Relaxed point defects in La2MgO2Se2 (P-4m2)

Each is one defect in a periodic cell, named by the atoms that it adds and removes. Nearby atoms may have rearranged, and its site needn't be the most stable one. Unless it was free, the lattice is the bulk crystal's, which may come from another functional.

Bi in place of one Se atom (BiLa16Mg8O16Se15, charge +1), loosely relaxed in r2SCAN:
56
Lattice="-8.1002 -8.1002 0 8.1002 -8.1002 0 0 -8.1002 9.3285" pbc="T T T"
Mg -4.143 -12.026 0.055
Mg 0.051 -8.483 0.14
Mg 3.956 -8.226 0.056
Mg 0.05 -3.667 0.143
Se -2.047 -12.177 1.575
Se 2.045 -12.171 1.577
Se -6.057 -8.088 1.578
Se 6.055 -8.083 1.574
Se -2.012 -8.159 1.653
Se -2.016 -3.991 1.654
Se 2.048 -8.221 1.759
Se 2.051 -3.933 1.758
La 0.026 -18.219 3.406
La -4.004 -14.177 3.418
La 0.032 -14.176 3.399
La 4.068 -14.176 3.399
La -4.02 -10.126 3.407
La 0.026 -10.136 3.407
La 4.08 -10.125 3.408
La 0.02 -6.075 3.376
O -1.994 -18.226 4.646
O 0.019 -16.207 4.619
O -6.05 -14.176 4.638
O 2.052 -14.175 4.617
O 4.08 -12.157 4.649
O 0.019 -12.146 4.62
O -6.051 -10.147 4.639
O -1.995 -10.125 4.644
O 2.049 -10.104 4.64
O -4.019 -8.094 4.647
O 0.019 -8.096 4.628
O 0.019 -4.056 4.63
O -4.007 -16.198 4.66
O -1.982 -14.175 4.655
O -4.007 -12.154 4.659
O -2.014 -6.075 4.659
La 2.044 -16.246 5.818
La 2.043 -12.105 5.821
La 6.121 -12.131 5.844
La -1.979 -8.121 5.843
La -1.993 -16.22 5.859
La -6.051 -12.16 5.857
La -1.994 -12.129 5.858
La 2.049 -8.091 5.858
Se -0.076 -22.278 7.644
Se 0.027 -18.335 7.633
Se 0.025 -10.016 7.632
Se -4.028 -18.236 7.657
Se 4.068 -18.214 7.656
Se -3.792 -14.174 7.721
Bi 0.345 -14.178 8.041
Se 3.272 -14.175 7.96
Mg -0.004 -24.243 9.3
Mg -0.004 -20.311 9.3
Mg -4 -16.225 9.314
Mg -4 -12.124 9.313

Bi in place of one Se atom (BiLa16Mg8O16Se15, charge +3), loosely relaxed in r2SCAN:
56
Lattice="-8.1002 -8.1002 0 8.1002 -8.1002 0 0 -8.1002 9.3285" pbc="T T T"
Mg -3.847 -8.149 0.049
Mg -0.044 -8.281 0.264
Se 1.869 -4.261 1.309
Se -6.108 -8.194 1.428
Se -2.006 -12.209 1.643
Se 2.022 -12.219 1.628
Se 6.004 -8.119 1.631
Se -1.986 -4.192 1.557
Se 2.053 -8.199 1.702
Se -2.069 -8.26 1.821
La -0.064 -18.271 3.339
La -4.036 -14.233 3.44
La -0.044 -14.197 3.44
La 4.01 -14.228 3.411
La -4.02 -10.192 3.39
La 3.972 -10.147 3.401
La -0.025 -6.135 3.375
La -0.011 -10.175 3.458
O -6.111 -10.19 4.523
O -0.026 -16.258 4.619
O -4.062 -12.193 4.639
O 4.009 -12.193 4.618
O 6.03 -10.193 4.584
O -4.092 -8.169 4.599
O -0.015 -8.117 4.635
O -2.068 -6.104 4.625
O 2.016 -6.083 4.632
O -0.032 -4.075 4.579
O -2.019 -14.215 4.72
O 1.974 -14.235 4.682
O -0.011 -12.199 4.733
O -2.046 -10.162 4.668
O 2.012 -10.159 4.692
O 4.025 -8.144 4.678
La -2.055 -16.303 5.814
La 2.027 -16.327 5.805
La -6.121 -12.155 5.814
La 6.065 -12.209 5.821
La 2.033 -12.183 5.86
La -2.065 -12.123 5.906
La -2.062 -8.116 5.851
La 1.961 -8.098 5.862
Se 0.022 -22.095 7.63
Se 3.984 -18.31 7.643
Se 3.889 -14.32 7.633
Se -0.071 -9.857 7.636
Se -0.075 -18.078 7.686
Se -4.12 -18.343 7.824
Se -3.466 -14.235 7.876
Bi -0.47 -13.409 8.933
Mg 7.874 -15.941 9.249
Mg 1.791 -10.264 9.225
Mg 4.008 -20.241 9.322
Mg 0.009 -20.148 9.314
Mg 3.981 -16.321 9.308
Mg 4.186 -12.446 9.31

Bi in place of one Se atom (BiLa16Mg8O16Se15, charge +2, atomic moments summing to 0.5 μB), loosely relaxed in r2SCAN:
56
Lattice="-8.1002 -8.1002 0 8.1002 -8.1002 0 0 -8.1002 9.3285" pbc="T T T"
Mg -4.185 -4.341 0.004
Mg -4.079 -12.084 0.067
Mg 3.853 -8.154 0.052
Mg 0.033 -8.317 0.159
Se 6.128 -8.199 1.404
Se -1.943 -4.268 1.359
Se -1.998 -12.222 1.62
Se 1.991 -12.221 1.637
Se -5.997 -8.114 1.631
Se -2.038 -8.2 1.677
Se 2.119 -4.101 1.74
Se 2.057 -8.272 1.783
La 0.096 -18.288 3.342
La 0.051 -6.114 3.324
La -4.012 -14.194 3.409
La 0.057 -14.201 3.422
La 4.056 -14.234 3.427
La -3.996 -10.183 3.414
La 0.015 -10.176 3.416
La 4.046 -10.19 3.375
O 6.125 -10.184 4.53
O 0.039 -16.257 4.606
O 4.077 -12.194 4.628
O -6.03 -10.182 4.643
O 2.053 -10.158 4.64
O 4.103 -8.162 4.594
O 0.026 -8.117 4.592
O -2.003 -6.091 4.618
O 2.06 -6.11 4.619
O 0.038 -4.085 4.578
O -1.962 -14.232 4.662
O 2.033 -14.211 4.699
O -3.991 -12.202 4.692
O 0.029 -12.193 4.687
O -1.993 -10.173 4.676
O -4.024 -8.142 4.684
La -2.007 -16.31 5.806
La 2.042 -16.281 5.836
La -6.064 -12.218 5.838
La 6.132 -12.155 5.801
La -1.941 -8.119 5.826
La 2.061 -8.119 5.825
La -1.99 -12.194 5.87
La 2.061 -12.123 5.88
Se -0.047 -22.149 7.617
Se -3.986 -18.305 7.637
Se 0.069 -18.2 7.649
Se -3.939 -14.315 7.637
Se 0.075 -9.894 7.634
Se 4.141 -18.338 7.83
Se 3.38 -14.203 7.933
Bi 0.562 -13.593 8.725
Mg -7.862 -15.975 9.241
Mg -1.771 -10.316 9.247
Mg -0.014 -20.205 9.307
Mg -3.986 -16.319 9.304

Bi in place of one Se atom (BiLa32Mg16O32Se31, charge -1), relaxed in r2SCAN:
112
Lattice="8.1002 8.1002 -9.3285 8.1002 -8.1002 -9.3285 -8.1002 8.1002 -9.3285" pbc="T T T"
La 8.101 6.065 -24.566
O 8.101 8.079 -23.365
O 6.057 10.126 -23.363
O 4.048 4.045 -23.308
O 6.077 6.058 -23.332
O 10.125 6.058 -23.332
La 6.084 4.05 -22.086
La 10.118 4.051 -22.084
La 6.083 8.105 -22.098
Se 4.053 2.025 -20.28
Se 8.102 2.025 -20.307
Se 12.152 2.024 -20.28
Se 8.101 5.971 -20.296
Se 4.063 6.077 -20.283
Se 3.986 10.125 -20.296
Mg 0.003 0 -18.654
Mg 8.101 0.045 -18.654
Mg 0.004 4.05 -18.654
Mg 8.101 4.005 -18.653
Mg 4.063 4.056 -18.655
Mg 12.141 4.055 -18.655
Mg 0.003 8.108 -18.655
Mg 4.076 8.111 -18.658
Mg 0.003 12.143 -18.656
Mg 8.101 7.94 -18.596
Se 2.035 -0.006 -17.038
Se 6.083 0.013 -17.016
Se 10.12 0.011 -17.018
Se 14.171 -0.004 -17.041
Se 6.083 4.038 -17.016
Se 10.12 4.038 -17.017
Se 2.035 4.057 -17.038
Se 6.046 8.044 -16.963
Se 2.032 8.106 -17.036
Se 2.032 12.145 -17.036
La 4.054 -2.028 -15.217
La 8.101 -2.018 -15.204
La 12.149 -2.028 -15.219
La 0.001 2.025 -15.219
La 4.06 2.026 -15.23
La 8.101 2.025 -15.212
La 12.142 2.025 -15.232
La 0.001 6.085 -15.238
La 4.054 6.079 -15.217
La 8.1 6.068 -15.203
La 0.001 10.125 -15.234
La 4.053 10.127 -15.22
O 4.055 -4.055 -13.977
O 6.079 -2.024 -13.969
O 10.124 -2.024 -13.971
O 4.066 -0.001 -13.998
O 8.102 0.002 -13.976
O 12.137 -0.001 -14
O 2.045 2.025 -14.034
O 6.082 2.025 -13.983
O 10.121 2.025 -13.984
O 8.101 4.048 -13.977
O 0.001 4.072 -14.036
O 4.066 4.051 -13.998
O 12.136 4.051 -13.999
O -2.024 6.092 -14.004
O 2.025 6.092 -14.003
O 6.078 6.074 -13.968
O 10.123 6.074 -13.97
O -4.053 8.105 -13.978
O 0.001 8.11 -14.004
O 4.054 8.106 -13.978
O -2.025 10.125 -13.998
O 2.026 10.126 -13.997
O 0.001 12.141 -14.004
La 6.079 -4.054 -12.758
La 10.125 -4.054 -12.76
La 2.019 0.005 -12.768
La -2.018 4.045 -12.768
La 2.019 4.046 -12.768
La -2.016 8.1 -12.758
La 2.018 8.1 -12.757
La 6.077 8.105 -12.758
La 6.07 0.004 -12.745
La 10.134 0.005 -12.746
La 6.069 4.044 -12.744
La 10.132 4.044 -12.746
Se 8.108 -6.075 -10.955
Se 4.041 -2.022 -10.951
Se 4.118 2.025 -10.965
Se 8.108 2.024 -10.96
Se -4.037 6.072 -10.954
Se 4.039 6.072 -10.953
Se 0.001 6.179 -10.968
Se 8.101 -2.027 -10.95
Bi 0 2.025 -10.923
Se 8.101 6.077 -10.95
Mg 4.026 0.011 -9.328
Mg -4.024 4.039 -9.329
Mg 4.026 4.039 -9.328
Mg 0 4.211 -9.267
Mg -4.037 8.094 -9.327
Mg 4.041 8.094 -9.327
Se 6.071 -4.045 -7.713
Se 6.072 0.008 -7.709
Se 6.073 4.044 -7.71
Se 2.057 -0.057 -7.635
Se -2.055 4.106 -7.635
Se 2.057 4.108 -7.636
La 4.048 -2.022 -5.889
La 0.001 2.025 -5.925
La 4.05 2.025 -5.893
O 0 0.005 -4.664
O -2.017 2.026 -4.667
O 2.019 2.025 -4.667
O 0.001 4.045 -4.665
La 2.024 0.003 -3.431

Bi in place of one Se atom (BiLa32Mg16O32Se31, atomic moments summing to 0.7 μB), relaxed in r2SCAN:
112
Lattice="8.1002 8.1002 -9.3285 8.1002 -8.1002 -9.3285 -8.1002 8.1002 -9.3285" pbc="T T T"
La 8.1 6.058 -24.589
O 8.1 8.077 -23.361
O 6.078 6.061 -23.343
O 10.123 6.061 -23.344
La 6.079 4.043 -22.098
La 10.12 4.043 -22.099
La 6.084 8.075 -22.119
Se 4.056 2.023 -20.293
Se 8.102 2.025 -20.316
Se 12.138 2.022 -20.293
Se 8.101 5.959 -20.313
Se 4.072 6.071 -20.288
Se 4.155 10.124 -20.259
Mg -0.001 0.004 -18.652
Mg 4.063 0.004 -18.656
Mg 12.137 0.002 -18.656
Mg 0 4.042 -18.652
Mg 4.063 4.044 -18.657
Mg 12.137 4.044 -18.656
Mg 8.1 0.059 -18.648
Mg 8.099 3.991 -18.649
Mg 4.079 8.077 -18.648
Mg 8.102 7.808 -18.538
Se 2.035 0 -17.034
Se 6.082 0.017 -17.011
Se 10.118 0.017 -17.011
Se 14.164 0 -17.032
Se 6.082 4.033 -17.011
Se 10.118 4.034 -17.012
Se 2.036 4.05 -17.034
Se 6.052 8.034 -16.965
Se 2.033 8.106 -17.041
Se 2.033 12.145 -17.041
La 0 6.093 -15.261
La 4.059 -2.024 -15.23
La 8.1 -2.01 -15.191
La 12.143 -2.026 -15.229
La 0.001 2.025 -15.233
La 4.053 2.024 -15.223
La 8.1 2.024 -15.186
La 12.145 2.027 -15.222
La 4.056 6.076 -15.23
La 8.099 6.061 -15.194
La 0 10.125 -15.247
La 4.055 10.126 -15.231
O 6.074 -2.017 -13.969
O 10.127 -2.018 -13.97
O 4.051 -0.002 -13.99
O 8.101 0.004 -13.956
O 12.15 -0.002 -13.992
O -2.026 2.025 -14.009
O 2.025 2.025 -14.008
O 6.067 2.024 -13.964
O 10.133 2.025 -13.962
O 8.1 4.045 -13.958
O -4.051 4.052 -13.99
O 0 4.073 -14.033
O 4.05 4.051 -13.993
O -2.022 6.089 -14.015
O 2.022 6.09 -14.015
O 6.073 6.067 -13.972
O 10.126 6.067 -13.972
O 0 8.109 -14.017
O 4.054 8.103 -13.995
O -2.028 10.125 -14.012
O 2.027 10.126 -14.012
O 0 12.142 -14.017
La 6.074 -4.056 -12.759
La 10.126 -4.056 -12.76
La 2.016 -0.025 -12.79
La -2.016 4.075 -12.791
La 2.017 4.074 -12.791
La -2.021 8.107 -12.77
La 2.02 8.108 -12.771
La 6.075 8.106 -12.76
La 6.063 -0.003 -12.74
La 10.138 -0.003 -12.741
La 6.062 4.052 -12.743
La 10.136 4.053 -12.741
Se 8.097 -6.078 -10.958
Se 4.027 -2.031 -10.96
Se 8.102 -2.037 -10.952
Se -4.028 6.078 -10.961
Se 4.024 6.079 -10.962
Se 8.102 6.084 -10.953
Se 0.001 6.191 -10.985
Se 3.949 2.023 -10.93
Se 8.103 2.024 -10.937
Bi -0.005 2.025 -10.764
Mg 4.021 -0.024 -9.32
Mg 8.1 -0.013 -9.327
Mg -4.021 4.072 -9.319
Mg 4.02 4.072 -9.321
Mg 8.1 4.061 -9.327
Mg 0.002 4.342 -9.21
Se 6.064 -4.052 -7.705
Se 6.066 0.007 -7.713
Se 6.064 4.041 -7.713
Se 2.05 -0.066 -7.633
Se -2.048 4.117 -7.635
Se 2.05 4.118 -7.633
La 4.043 -2.025 -5.902
La 0 2.026 -5.919
La 4.046 2.025 -5.903
O 0 0.001 -4.666
O 4.047 0.002 -4.667
O -2.02 2.025 -4.674
O 2.02 2.025 -4.674
O -4.047 4.048 -4.666
O 0 4.049 -4.663
O 4.048 4.047 -4.667
La 2.025 0.005 -3.432

Sr in place of one La atom (La31Mg16O32Se32Sr, charge -1), relaxed in r2SCAN:
112
Lattice="8.1002 8.1002 -9.3285 8.1002 -8.1002 -9.3285 -8.1002 8.1002 -9.3285" pbc="T T T"
La 8.101 6.102 -24.541
O 4.045 4.046 -23.313
O 8.101 4.049 -23.314
O 6.061 6.061 -23.323
O 8.101 8.036 -23.276
O 6.008 10.125 -23.276
La 6.077 4.054 -22.085
La 10.125 4.054 -22.087
La 6.093 8.12 -22.102
Se 4.055 2.024 -20.282
Se 8.103 2.024 -20.279
Se 12.146 2.023 -20.281
Se 4.053 6.072 -20.284
Se 8.102 6.058 -20.267
Se 4.038 10.125 -20.265
Mg 4.06 4.054 -18.65
Mg 4.047 8.098 -18.654
Mg 8.102 8.093 -18.656
Mg 4.048 12.151 -18.654
Mg 0.001 -0.002 -18.634
Mg 8.103 0.004 -18.65
Mg 12.142 -0.005 -18.648
Mg 8.102 4.045 -18.649
Mg 0 4.052 -18.636
Mg 12.142 4.053 -18.649
Mg 0 8.102 -18.648
Mg 0 12.148 -18.648
Se 2.047 -0.021 -17.038
Se 6.088 0.002 -17.02
Se 10.116 0.001 -17.017
Se 14.156 -0.021 -17.038
Se 6.087 4.048 -17.02
Se 10.115 4.049 -17.017
Se 2.046 4.071 -17.04
Se 2.027 8.106 -17.021
Se 6.077 8.101 -17.02
Se 2.027 12.145 -17.02
Sr 0 2.025 -15.296
La 4.051 -2.026 -15.226
La 8.101 -2.026 -15.216
La 12.151 -2.025 -15.225
La 4.022 2.025 -15.216
La 8.101 2.025 -15.214
La 12.179 2.025 -15.216
La 0 6.05 -15.212
La 4.049 6.075 -15.227
La 8.1 6.076 -15.215
La 0 10.126 -15.219
La 4.05 10.125 -15.219
O 8.101 -4.054 -13.981
O 2.04 -2.039 -13.995
O 6.08 -2.031 -13.984
O 10.121 -2.03 -13.983
O 4.065 -0.015 -13.996
O 8.101 -0.003 -13.987
O 12.136 -0.015 -13.995
O 6.076 2.024 -13.985
O 10.125 2.025 -13.983
O 4.065 4.065 -13.997
O 8.101 4.052 -13.986
O -2.04 6.09 -13.994
O 2.039 6.09 -13.996
O 6.079 6.079 -13.985
O 0 8.102 -13.986
O 4.056 8.104 -13.986
O -2.025 10.126 -13.99
O 2.026 10.126 -13.992
O 2.092 2.026 -13.948
O 0 4.114 -13.949
La 6.074 -4.05 -12.75
La 2.008 0.02 -12.774
La 6.07 0.002 -12.758
La 10.13 0.002 -12.757
La -2.007 4.03 -12.773
La 2.008 4.031 -12.775
La 6.07 4.047 -12.758
La 10.13 4.048 -12.757
La -2.024 8.097 -12.757
La 2.024 8.096 -12.759
La 6.073 8.097 -12.75
La 10.126 -4.049 -12.75
Se 4.049 -2.028 -10.955
Se 8.101 2.025 -10.951
Se -4.047 6.077 -10.955
Se 4.05 6.077 -10.955
Se 8.1 -6.077 -10.946
Se 8.101 -2.024 -10.949
Se 0.002 2.024 -10.93
Se 4.065 2.025 -10.938
Se 0.003 6.092 -10.94
Se 8.099 6.074 -10.947
Mg 4.054 -0.002 -9.325
Mg 0.002 4.057 -9.328
Mg 4.054 4.05 -9.325
Mg -4.041 8.095 -9.321
Se 6.055 -4.029 -7.71
Se 2.026 0 -7.69
Se 6.074 0.005 -7.691
Se -2.023 4.048 -7.69
Se 6.074 4.045 -7.691
Se 2.026 4.05 -7.69
La 4.051 -2.024 -5.897
La 0 2.024 -5.884
La 4.052 2.026 -5.89
O 4.036 -4.035 -4.667
O 2.021 -2.02 -4.656
O 0 0.002 -4.652
O 4.045 0.005 -4.657
O -2.024 2.024 -4.654
O 2.024 2.025 -4.654
O -4.044 4.045 -4.658
La 2.025 -0.002 -3.421
